Relaxed crystal structures

LiC (Cmcm), relaxed in r2SCAN:
{"group": "Cmcm", "cell": {"a": 3.34, "b": 7.769, "c": 2.547}, "sites": [["Li", "4c", 0, 0.1497, 0.25], ["C", "4c", 0, 0.4556, 0.25]]}

ScC (Cmcm), relaxed in r2SCAN:
{"group": "Cmcm", "cell": {"a": 3.159, "b": 11.901, "c": 2.757}, "sites": [["Sc", "4c", 0, 0.1193, 0.25], ["C", "4c", 0, 0.4675, 0.25]]}

CaC (Cmcm), relaxed in r2SCAN:
{"group": "Cmcm", "cell": {"a": 3.401, "b": 13.922, "c": 2.748}, "sites": [["Ca", "4c", 0, 0.1204, 0.25], ["C", "4c", 0, 0.4743, 0.25]]}

BC (F-43m), relaxed in r2SCAN:
{"group": "F-43m", "cell": {"a": 3.782}, "sites": [["B", "4a", 0, 0, 0], ["C", "4c", 0.25, 0.25, 0.25]]}

ScC (C2/m), relaxed in r2SCAN:
{"group": "C2/m", "cell": {"a": 7.691, "b": 3.521, "c": 5.897, "beta": 138.98}, "sites": [["Sc", "4i", 0.5084, 0, 0.2524], ["C", "4i", 0.1442, 0, 0.1622]]}

ScC (Immm), relaxed in r2SCAN:
{"group": "Immm", "cell": {"a": 3.452, "b": 5.059, "c": 5.965}, "sites": [["Sc", "4j", 0.5, 0, 0.2451], ["C", "4g", 0, 0.1469, 0]]}
